Relaxed structures from a DFT study of these cases:
- an O vacancy with added S near the interface of amorphous HfO2 on amorphous InGa3Zn2O8
- an O vacancy near the interface of amorphous HfO2 on amorphous InGa3Zn2O8

They can include metastable forms and reference structures, such as a clean host or a free molecule. Learned potentials proposed many of the starting structures, and made any amorphous part.

A periodic cell (Ga30Hf40In10O159SZn20), relaxed in r2SCAN:
260
Lattice="11 0 0 0 11 0 0 0 25.96" pbc="T T T"
O 6.25 8.418 0.016
Ga 0.864 4.825 0.192
O 0.641 1.331 0.398
Ga 1.806 9.361 0.566
O 4.282 10.989 0.665
O 4.504 5.732 0.758
O 10.279 5.824 0.939
O 0.479 8.1 0.855
O 3.434 8.454 0.926
Zn 4.792 1.88 1.008
In 9.754 2.452 1.111
O 7.731 9.961 1.286
Zn 7.311 0.849 1.689
O 1.83 5.524 1.668
O 7.187 5.858 1.701
Zn 7.093 7.977 1.767
In 9.815 9.812 1.808
O 1.071 10.384 1.952
Ga 1.421 1.309 2.142
O 6.249 2.63 2.138
Zn 5.717 4.576 2.087
Ga 4.513 9.773 2.091
O 3.174 2.038 2.178
Ga 0.512 6.786 2.272
O 9.029 7.785 2.336
O 0.601 3.058 2.379
O 9.355 0.864 2.469
Ga 8.893 5.632 2.544
In 3.466 6.769 2.489
O 8.93 3.74 2.591
Zn 2.632 3.849 2.705
O 5.243 8.082 2.852
O 5.789 0.065 2.95
O 1.711 7.871 3.163
O 4.243 4.897 3.383
O 3.37 10.165 3.49
Zn 7.564 2.865 3.63
O 10.591 5.818 3.563
Zn 4.051 1.008 3.714
Ga 1.518 9.688 3.74
Ga 0.153 4.085 3.891
O 10.322 9.665 3.969
O 1.198 0.793 4.066
O 8.165 6.095 4.285
Ga 6.754 10.687 4.45
In 10.106 0.818 4.505
In 9.072 7.986 4.487
O 1.892 4.274 4.571
Ga 5.466 7.913 4.704
O 7.11 8.924 4.695
O 8.03 1.017 4.912
O 3.459 6.892 4.868
O 10.304 2.976 5.083
O 6.617 3.593 5.092
O 3.679 2.038 5.231
Ga 3.463 5.047 5.163
Ga 7.216 5.229 5.552
O 1.634 9.363 5.595
O 5.875 6.46 5.716
O 5.85 0.312 5.923
In 1.889 1.378 6.026
Zn 5.091 2.902 6.138
Ga 2.745 8.037 6.091
O 4.554 8.739 6.295
O 9.763 7.959 6.442
O 10.837 0.392 6.544
Ga 7.484 1.146 6.746
Zn 0.032 9.386 6.687
O 4.056 4.507 6.839
Ga 10.491 3.43 6.864
Ga 4.701 10.438 7.05
O 7.957 5.241 7.254
O 10.538 5.2 7.29
O 3.032 0.158 7.406
O 1.083 2.682 7.447
Zn 5.673 7.314 7.395
O 6.317 2.344 7.56
O 9.106 2.354 7.582
Ga 9.126 6.676 7.6
O 1.994 7.454 7.66
O 8.363 10.808 7.745
Ga 9.974 0.679 8.24
O 7.417 7.713 8.181
Zn 0.92 5.908 8.287
O 5.822 10.436 8.491
In 7.695 3.647 8.658
Ga 4.225 4.734 8.721
O 0.362 9.962 8.678
O 4.521 6.74 8.831
Ga 7.438 9.476 8.782
Ga 2.177 10.528 8.932
Zn 5.606 1.428 9.138
Zn 1.809 2.661 9.219
O 10.172 7.019 9.2
O 3.768 3.03 9.377
O 6.009 4.705 9.449
Ga 2.83 7.5 9.367
O 3.451 9.28 9.425
O 2.388 5.588 9.611
Ga 10.67 8.792 10.012
O 2.005 0.875 10.138
O 9.967 1.067 10.098
O 7.234 2.067 10.056
O 8.851 9.487 10.119
In 6.261 6.656 10.172
O 8.794 4.268 10.402
O 6.288 8.837 10.447
O 0.708 3.57 10.499
O 1.381 7.994 10.541
O 4.925 0.639 10.718
Ga 9.461 5.972 10.653
Ga 4.743 9.855 10.673
Ga 8.318 0.917 10.978
O 8.078 7.023 11.106
Zn 0.541 0.42 11.293
Ga 1.613 5.029 11.27
In 3.841 2.195 11.399
Zn 7.226 3.548 11.634
Ga 7.801 8.909 11.632
O 10.917 5.785 11.704
O 4.998 6.498 11.846
O 10.994 9.606 11.838
In 10.218 3.111 11.883
O 2.878 3.961 12.193
O 7.558 10.762 12.198
O 5.469 3.391 12.338
O 4.208 9.302 12.329
Ga 1.178 8.141 12.432
O 8.409 2.106 12.485
Ga 4.469 4.912 12.511
O 0.23 1.455 12.834
O 2.01 6.437 12.827
O 3.017 1.185 13.034
Zn 5.474 8.023 13.074
O 7.348 8.372 13.316
S 8.466 4.958 13.41
O 0.461 3.884 13.511
O 10.477 7.741 13.571
Zn 3.323 10.349 13.623
Zn 10.16 9.668 13.706
Hf 0.064 5.808 13.851
Hf 1.69 2.351 13.953
Hf 7.436 0.857 14.061
O 2.105 8.651 14.072
O 4.352 5.297 14.329
Zn 8.386 7.092 14.26
Hf 3.144 6.947 14.676
O 8.846 10.687 14.72
O 4.919 7.907 14.936
O 5.778 1.967 14.958
O 0.328 10.431 15.062
O 8.674 2.16 15.233
O 6.178 10.483 15.211
O 1.581 5.739 15.261
Hf 5.123 3.8 15.431
O 3.136 3.018 15.452
O 3.146 10.658 15.529
O 0.802 1.862 15.7
O 10.031 5.732 15.668
Hf 8.837 4.08 15.876
O 6.91 4.833 15.897
Hf 10.069 0.778 16.002
O 8.009 7.755 16.061
Hf 1.536 9.355 16.178
Hf 4.786 0.53 16.285
Hf 6.237 8.7 16.334
O 2.757 7.629 16.585
O 0.014 7.926 16.77
O 10.955 3.88 17.014
Hf 0.627 5.989 17.046
Hf 1.895 2.88 17.163
O 5.044 4.016 17.371
O 10.115 10.276 17.441
O 5.504 7.192 17.616
O 4.909 9.806 17.608
O 6.107 1.2 17.681
Hf 9.157 8.364 17.704
O 3.534 1.678 17.803
O 9.594 1.729 17.82
O 8.393 4.184 17.802
Hf 6.734 5.521 17.933
O 7.478 9.547 17.89
O 2.182 9.924 17.949
O 2.145 4.761 17.969
Hf 3.673 8.039 18.427
O 1.099 1.626 18.579
O 8.214 6.74 18.678
Hf 5.259 2.687 18.926
Hf 10.088 3.528 18.899
O 10.748 5.652 18.9
O 1.709 7.45 19.052
Hf 10.172 0.327 19.179
Hf 6.546 10.893 19.233
Hf 2.716 0.378 19.315
O 10.126 8.328 19.532
O 6.192 4.561 19.614
O 3.875 6.317 19.62
O 6.967 1.979 19.885
Hf 1.808 5.548 19.909
O 4.669 0.862 19.969
O 3.458 9.356 20.054
O 8.455 10.713 20.075
O 0.827 10.664 20.186
O 0.792 3.796 20.283
O 8.937 4.427 20.331
O 9.942 1.967 20.408
O 4.133 3.374 20.483
Hf 9.454 6.419 20.453
Hf 0.922 8.67 20.528
O 6.197 9.718 20.91
O 2.396 1.476 21.139
Hf 4.726 5.274 21.231
Hf 7.548 3.28 21.286
O 0.395 6.69 21.282
O 8.064 7.632 21.326
Hf 0.601 2.196 21.505
O 2.666 5.556 21.745
Hf 8.142 9.581 21.795
Hf 4.429 9.018 21.871
O 10.291 9.38 21.94
O 5.285 7.145 22.003
Hf 4.193 1.973 22.067
O 6.612 4.895 22.086
O 2.309 8.389 22.099
O 6.197 2.139 22.535
O 9.12 5.708 22.538
O 4.288 10.931 22.546
O 8.693 2.763 22.896
O 4.217 3.95 22.944
Hf 7.232 6.672 22.985
O 0.51 3.412 23.094
Hf 1.649 6.732 23.08
O 0.443 0.891 23.234
O 7.114 8.732 23.438
O 8.697 10.71 23.468
Hf 10.69 10.108 23.742
Hf 9.706 4.283 23.803
O 3.18 1.676 24.024
O 0.387 8.178 23.987
O 4.245 8.886 24.028
Hf 7.107 2.214 24.413
O 3.098 6.332 24.421
O 0.303 5.755 24.496
O 5.786 5.964 24.498
Hf 3.943 10.822 24.575
O 6.101 0.304 24.713
Hf 1.281 2.138 24.674
Hf 4.143 4.473 24.828
O 8.406 6.768 24.788
O 8.048 3.977 24.989
O 1.922 10.296 24.962
Hf 7.511 9.924 25.119
O 5.437 3 25.421
Hf 10.203 7.331 25.392
Hf 4.62 7.442 25.388
O 10.679 3.47 25.507
O 2.329 3.792 25.486
O 9.632 9.419 25.487
Zn 7.247 5.504 25.802
O 8.237 1.334 25.885

A periodic cell (Ga30Hf40In10O159SZn20, charge +1, net moment 1 μB), relaxed in r2SCAN:
260
Lattice="11 0 0 0 11 0 0 0 25.96" pbc="T T T"
O 6.301 8.389 0.015
Ga 0.871 4.845 0.217
O 0.631 1.337 0.377
Ga 1.828 9.351 0.551
O 4.524 5.743 0.74
O 4.285 10.988 0.667
O 0.575 8.027 0.811
O 3.465 8.457 0.924
Zn 4.776 1.889 0.992
O 10.284 5.827 0.96
In 9.74 2.447 1.101
O 7.706 9.96 1.332
Zn 7.291 0.854 1.722
O 1.848 5.514 1.699
O 7.199 5.869 1.713
Zn 7.106 7.971 1.791
In 9.8 9.829 1.828
O 1.046 10.367 1.921
Ga 1.413 1.307 2.12
O 6.233 2.617 2.144
Zn 5.735 4.573 2.083
Ga 4.521 9.769 2.094
O 3.168 2.034 2.175
Ga 0.52 6.779 2.284
O 9.072 7.79 2.323
O 0.607 3.053 2.385
O 9.351 0.867 2.473
Ga 8.911 5.601 2.535
In 3.479 6.77 2.48
O 8.907 3.719 2.572
Zn 2.651 3.846 2.71
O 5.257 8.076 2.858
O 5.786 0.054 2.986
O 1.711 7.864 3.183
O 4.272 4.896 3.38
O 3.357 10.159 3.471
Zn 7.566 2.847 3.63
O 10.6 5.798 3.575
Zn 4.063 1.004 3.689
Ga 1.507 9.684 3.714
Ga 0.197 4.076 3.91
O 1.194 0.764 4.041
O 10.336 9.653 3.982
O 8.17 6.074 4.278
In 10.109 0.809 4.502
In 9.105 7.952 4.478
Ga 6.771 10.655 4.467
O 1.934 4.287 4.583
Ga 5.511 7.878 4.701
O 7.144 8.892 4.688
O 8.042 0.986 4.924
O 3.496 6.897 4.865
O 10.314 2.943 5.055
O 6.64 3.551 5.111
Ga 3.52 5.045 5.165
O 3.705 1.956 5.258
Ga 7.235 5.193 5.547
O 1.665 9.402 5.588
O 5.892 6.422 5.719
O 5.904 0.257 5.976
In 1.925 1.214 6.003
Zn 5.115 2.841 6.145
Ga 2.806 8.089 6.054
O 4.618 8.711 6.32
O 9.78 7.913 6.443
O 10.836 0.329 6.549
Zn 0.051 9.337 6.679
Ga 7.505 1.117 6.763
Ga 10.535 3.356 6.837
O 4.13 4.475 6.837
Ga 4.777 10.393 7.11
O 10.538 5.146 7.169
O 7.933 5.219 7.274
O 3.084 0.058 7.431
O 1.149 2.612 7.359
Zn 5.669 7.247 7.409
O 6.341 2.307 7.594
O 9.13 2.294 7.551
Ga 9.128 6.629 7.59
O 2.077 7.518 7.646
O 8.345 10.755 7.78
Zn 0.974 5.962 7.961
Ga 9.963 0.623 8.219
O 7.404 7.661 8.229
O 5.811 10.41 8.617
In 7.746 3.598 8.651
Ga 4.291 4.65 8.723
O 0.437 9.871 8.672
Ga 7.462 9.427 8.85
O 4.573 6.632 8.89
Ga 2.253 10.355 8.932
Zn 1.971 2.429 9.05
O 10.256 6.94 9.136
Zn 5.539 1.452 9.202
O 3.886 2.904 9.346
O 2.364 5.458 9.329
Ga 2.857 7.402 9.395
O 3.523 9.162 9.541
O 6.073 4.597 9.615
Ga 10.749 8.703 9.992
O 2.147 0.74 10.098
O 9.943 0.986 10.064
O 7.237 2.04 10.096
O 8.948 9.336 10.103
O 9.056 4.161 10.195
In 6.361 6.62 10.184
O 0.821 3.133 10.452
O 6.42 8.82 10.534
Ga 9.605 5.863 10.562
O 1.389 7.839 10.591
Ga 4.843 9.847 10.735
O 5.014 0.655 10.89
Ga 1.603 4.734 10.853
Ga 8.332 0.89 11.003
Zn 0.602 0.463 11.137
O 8.219 6.87 11.115
In 3.772 2.176 11.494
Zn 6.935 3.411 11.564
O 0.064 5.423 11.621
Ga 7.987 8.759 11.67
In 10.219 3.095 11.834
O 0.069 9.614 11.804
O 2.971 4.128 11.859
O 5.15 6.52 11.876
O 7.937 10.642 12.291
O 4.386 9.294 12.421
Ga 4.42 5.016 12.511
Ga 1.118 8.15 12.519
O 8.229 2.083 12.551
O 5.322 3.382 12.594
O 10.913 1.257 12.761
O 2.819 1.067 12.961
O 2.079 6.525 12.973
S 8.397 4.603 13.125
Zn 5.636 7.971 13.148
O 7.536 8.202 13.35
Zn 10.12 10.433 13.347
O 10.542 7.45 13.387
O 0.579 3.559 13.612
Zn 3.383 10.284 13.643
Hf 0.37 5.574 13.753
Hf 7.375 0.854 14.147
O 2.025 8.767 14.142
Hf 1.425 1.771 14.177
O 4.242 5.357 14.33
Zn 8.918 7.472 14.477
Hf 3.114 7.057 14.743
O 8.795 10.681 14.85
O 0.365 10.784 14.895
O 5.725 1.934 14.975
O 4.915 7.958 14.954
O 6.092 10.492 15.203
O 8.562 2.183 15.293
Hf 4.987 3.776 15.316
O 1.632 5.716 15.343
O 3.03 2.882 15.428
O 9.979 5.727 15.376
O 2.991 10.874 15.476
Hf 8.721 4.148 15.793
O 6.836 4.859 15.757
O 0.638 1.887 16.03
Hf 9.92 0.829 16.146
O 7.976 7.771 16.149
Hf 1.373 9.506 16.195
Hf 4.698 0.575 16.314
Hf 6.2 8.752 16.359
O 2.638 7.824 16.591
O 10.869 7.971 16.669
O 10.852 4.002 16.99
Hf 0.487 6.018 16.987
Hf 1.878 2.977 17.213
O 4.98 4.021 17.259
O 4.824 9.841 17.549
O 10.258 10.329 17.477
O 5.428 7.258 17.606
O 6.04 1.241 17.701
O 8.344 4.288 17.713
Hf 6.68 5.61 17.844
Hf 9.092 8.449 17.781
O 3.478 1.757 17.856
O 9.466 1.768 17.92
O 7.463 9.684 17.905
O 2.134 10.088 17.912
O 2.052 4.883 17.966
Hf 3.59 8.158 18.419
O 1.036 1.802 18.702
O 8.147 6.822 18.685
Hf 5.231 2.79 18.897
Hf 10.039 3.604 18.887
O 10.681 5.766 18.872
O 1.636 7.602 19.073
Hf 6.536 0.022 19.309
Hf 10.151 0.408 19.272
Hf 2.677 0.478 19.365
O 6.061 4.715 19.49
O 3.788 6.437 19.621
O 10.066 8.419 19.571
O 6.946 2.085 19.881
Hf 1.742 5.683 19.896
O 4.657 0.945 19.999
O 3.435 9.467 20.046
O 8.436 10.801 20.143
O 8.826 4.484 20.229
O 0.815 10.737 20.216
O 0.692 3.944 20.301
Hf 9.404 6.455 20.444
O 9.887 2.057 20.476
O 4.123 3.433 20.47
Hf 0.864 8.745 20.595
O 6.192 9.789 20.958
O 2.37 1.586 21.172
Hf 4.689 5.338 21.18
Hf 7.597 3.293 21.347
O 0.348 6.762 21.291
O 8.052 7.679 21.338
Hf 0.579 2.339 21.522
O 2.625 5.596 21.727
Hf 4.398 9.061 21.866
Hf 8.129 9.619 21.85
O 6.586 4.914 22.008
O 5.283 7.19 21.997
O 10.274 9.462 21.969
Hf 4.192 2.028 22.066
O 2.3 8.425 22.104
O 9.081 5.654 22.442
O 6.206 2.161 22.544
O 4.24 10.972 22.538
O 4.209 3.998 22.925
O 8.688 2.816 22.977
Hf 7.223 6.668 22.956
O 0.466 3.499 23.131
Hf 1.639 6.755 23.09
O 0.428 0.949 23.232
O 7.205 8.705 23.508
O 8.69 10.757 23.519
Hf 10.689 10.166 23.782
Hf 9.643 4.397 23.904
O 3.169 1.719 24.038
O 0.343 8.205 23.969
O 4.277 8.922 24.022
Hf 7.104 2.202 24.435
O 3.11 6.368 24.408
O 0.318 5.791 24.519
O 5.802 5.973 24.476
Hf 3.925 10.857 24.569
O 6.074 0.306 24.702
Hf 1.26 2.194 24.666
O 8.51 6.545 24.713
Hf 4.14 4.49 24.818
O 1.914 10.288 24.947
O 8.033 3.923 25.106
Hf 7.506 9.966 25.169
O 5.42 3.006 25.416
Hf 10.209 7.357 25.409
Hf 4.644 7.464 25.372
O 10.676 3.499 25.535
O 2.329 3.829 25.489
O 9.627 9.415 25.531
Zn 7.21 5.498 25.816
O 8.216 1.266 25.897

A periodic cell (Ga30Hf40In10O159SZn20, charge +2), relaxed in r2SCAN:
260
Lattice="11 0 0 0 11 0 0 0 25.96" pbc="T T T"
Ga 0.899 4.841 0.22
O 0.655 1.327 0.376
Ga 1.844 9.345 0.552
O 4.545 5.732 0.725
O 4.302 10.987 0.651
O 0.643 7.973 0.773
O 3.493 8.457 0.913
Zn 4.776 1.887 1.006
O 10.29 5.817 0.96
In 9.746 2.448 1.107
O 7.697 9.959 1.333
Zn 7.288 0.854 1.734
O 1.857 5.495 1.71
O 7.209 5.872 1.712
Zn 7.11 7.969 1.805
In 9.786 9.838 1.847
O 1.023 10.344 1.92
Ga 1.405 1.293 2.134
O 6.233 2.62 2.144
Zn 5.735 4.58 2.092
Ga 4.518 9.774 2.097
O 3.162 2.022 2.182
Ga 0.518 6.766 2.285
O 9.088 7.793 2.327
O 0.594 3.035 2.392
O 9.332 0.873 2.483
Ga 8.91 5.593 2.549
In 3.476 6.774 2.471
O 8.896 3.713 2.576
Zn 2.653 3.834 2.725
O 5.25 8.075 2.864
O 5.773 0.054 2.997
O 1.7 7.861 3.18
O 4.265 4.91 3.386
O 3.335 10.158 3.46
Zn 7.555 2.848 3.645
O 10.594 5.786 3.577
Zn 4.045 0.993 3.706
Ga 1.488 9.676 3.727
Ga 0.184 4.062 3.914
O 10.308 9.657 4.002
O 1.165 0.752 4.052
O 8.159 6.073 4.288
In 10.075 0.807 4.522
In 9.083 7.955 4.495
Ga 6.744 10.652 4.49
O 1.92 4.282 4.584
Ga 5.474 7.883 4.716
O 7.118 8.887 4.699
O 3.472 6.912 4.877
O 8.006 0.988 4.95
O 10.282 2.945 5.066
O 6.615 3.558 5.119
Ga 3.493 5.063 5.169
O 3.674 1.958 5.262
Ga 7.209 5.201 5.553
O 1.629 9.396 5.603
O 5.864 6.427 5.731
O 5.861 0.242 5.997
In 1.889 1.239 6.013
Zn 5.072 2.866 6.14
Ga 2.772 8.088 6.08
O 4.579 8.717 6.347
O 9.742 7.915 6.471
O 10.786 0.34 6.58
Zn 0.015 9.344 6.701
Ga 7.433 1.124 6.786
Ga 10.47 3.363 6.85
O 4.069 4.484 6.851
Ga 4.731 10.398 7.144
O 10.472 5.145 7.231
O 7.881 5.231 7.293
O 3.036 0.077 7.45
O 1.103 2.646 7.351
Zn 5.639 7.246 7.425
O 6.258 2.314 7.606
O 9.056 2.317 7.577
Ga 9.063 6.65 7.625
O 2.015 7.507 7.662
O 8.273 10.755 7.807
Zn 0.942 5.943 7.958
Ga 9.881 0.634 8.231
O 7.355 7.67 8.272
In 7.65 3.623 8.668
Ga 4.217 4.678 8.734
O 0.375 9.876 8.707
O 5.743 10.423 8.671
O 4.488 6.664 8.881
Ga 7.402 9.435 8.893
Ga 2.185 10.395 8.95
Zn 1.889 2.477 9.057
Zn 5.417 1.513 9.234
O 10.149 6.949 9.196
O 3.784 2.965 9.432
O 2.299 5.457 9.386
Ga 2.792 7.417 9.417
O 5.98 4.647 9.604
O 3.427 9.187 9.579
Ga 10.695 8.712 10.03
O 2.06 0.798 10.095
O 9.803 0.993 10.068
O 7.09 2.125 10.116
In 6.221 6.641 10.241
O 8.888 9.301 10.177
O 8.829 4.232 10.344
O 0.624 3.161 10.404
Ga 9.48 5.927 10.619
O 1.317 7.799 10.608
O 6.326 8.812 10.562
Ga 4.768 9.875 10.744
O 4.884 0.685 10.905
Ga 1.456 4.717 10.853
Ga 8.189 0.99 11.02
Zn 0.496 0.535 11.104
O 8.066 6.86 11.255
In 3.635 2.155 11.569
Zn 6.878 3.546 11.616
O 10.927 5.416 11.671
Ga 7.874 8.824 11.724
In 10.019 3.117 11.816
O 0.128 9.659 11.814
O 4.881 6.558 11.859
O 2.681 4.046 12.04
O 7.677 10.712 12.217
O 4.309 9.339 12.444
O 8.156 2.199 12.535
Ga 4.141 5.059 12.532
Ga 1.15 8.163 12.511
O 5.176 3.46 12.616
O 10.762 1.271 12.72
O 2.58 1.062 12.998
O 2.13 6.534 12.978
Zn 5.544 7.988 13.14
S 7.681 5.285 13.199
O 10.532 7.528 13.364
O 7.424 8.37 13.432
Zn 10.259 10.365 13.384
Zn 3.289 10.353 13.633
O 10.972 3.657 13.721
Hf 0.312 5.696 13.768
Hf 7.371 0.723 14.079
Hf 1.165 1.91 14.154
O 2 8.743 14.197
O 4.249 5.283 14.403
Zn 8.684 7.213 14.379
O 7.46 4.343 14.665
O 8.882 10.544 14.716
O 5.566 1.811 14.803
Hf 3.135 7.011 14.766
Hf 5.523 3.796 14.926
O 4.922 7.924 14.999
O 0.485 10.959 15.027
O 9.866 5.691 15.203
O 8.405 1.982 15.324
O 2.584 2.786 15.33
O 6.189 10.47 15.284
O 1.585 5.744 15.368
O 3.151 10.664 15.558
Hf 9.41 3.823 15.76
O 0.036 2.243 15.863
Hf 9.799 0.712 16.154
Hf 1.457 9.534 16.184
Hf 4.762 0.583 16.301
O 7.912 7.542 16.251
Hf 6.243 8.714 16.386
O 2.63 7.711 16.653
O 10.924 7.999 16.653
O 5.618 4.053 16.893
Hf 1.841 3.05 17.146
O 0.053 4.226 17.086
Hf 0.86 6.272 17.195
O 8.451 4.366 17.4
O 10.279 10.307 17.528
O 6.128 1.248 17.648
O 5.469 7.238 17.646
O 4.944 9.84 17.675
O 3.581 1.899 17.759
Hf 9.166 8.409 17.774
O 7.569 9.672 17.843
O 9.464 1.822 17.925
Hf 6.874 5.699 17.868
O 2.212 10.037 17.93
O 2.294 4.861 18.044
O 1.079 1.717 18.499
Hf 3.665 8.157 18.459
Hf 5.343 2.86 18.755
O 8.237 6.856 18.791
Hf 10.073 3.663 18.899
O 10.765 5.787 18.915
O 1.66 7.506 18.988
Hf 10.16 0.436 19.265
Hf 2.715 0.526 19.297
Hf 6.535 10.998 19.254
O 6.058 4.814 19.383
O 10.158 8.421 19.559
O 3.83 6.517 19.728
O 6.957 2.132 19.831
O 4.691 0.941 19.909
Hf 1.815 5.629 19.98
O 8.786 4.514 20.115
O 3.372 9.45 20.078
O 8.444 10.817 20.125
O 0.852 10.787 20.192
O 0.739 3.888 20.251
O 4.262 3.436 20.408
O 9.916 2.099 20.475
Hf 9.496 6.465 20.479
Hf 0.96 8.78 20.567
O 6.215 9.761 20.924
O 2.414 1.643 21.093
Hf 4.759 5.327 21.191
O 0.444 6.773 21.293
Hf 7.675 3.252 21.35
O 8.143 7.685 21.366
Hf 0.607 2.304 21.562
O 2.678 5.545 21.781
Hf 8.168 9.626 21.838
Hf 4.431 9.047 21.873
O 10.351 9.483 21.936
Hf 4.256 2.024 22.007
O 6.662 4.895 21.954
O 5.352 7.177 22.019
O 2.335 8.42 22.125
O 9.15 5.589 22.39
O 6.272 2.137 22.507
O 4.27 10.971 22.502
O 4.288 3.97 22.901
Hf 7.269 6.659 22.947
O 8.737 2.796 22.997
O 0.509 3.495 23.13
Hf 1.671 6.756 23.115
O 0.479 0.938 23.22
O 7.256 8.694 23.5
O 8.74 10.739 23.508
Hf 10.733 10.152 23.777
Hf 9.665 4.399 23.933
O 3.196 1.715 23.999
O 0.348 8.188 23.959
O 4.318 8.924 24.014
Hf 7.127 2.183 24.439
O 3.156 6.362 24.403
O 0.351 5.782 24.527
O 5.844 5.953 24.463
Hf 3.953 10.863 24.552
O 6.098 0.29 24.673
Hf 1.3 2.19 24.677
O 8.568 6.463 24.668
Hf 4.179 4.476 24.803
O 1.934 10.278 24.938
O 8.056 3.895 25.126
Hf 7.535 9.959 25.168
O 5.439 2.982 25.406
Hf 10.228 7.352 25.42
Hf 4.682 7.455 25.371
O 10.708 3.488 25.538
O 2.364 3.824 25.48
O 9.649 9.398 25.538
Zn 7.236 5.481 25.821
O 8.229 1.24 25.891
O 6.357 8.356 25.954
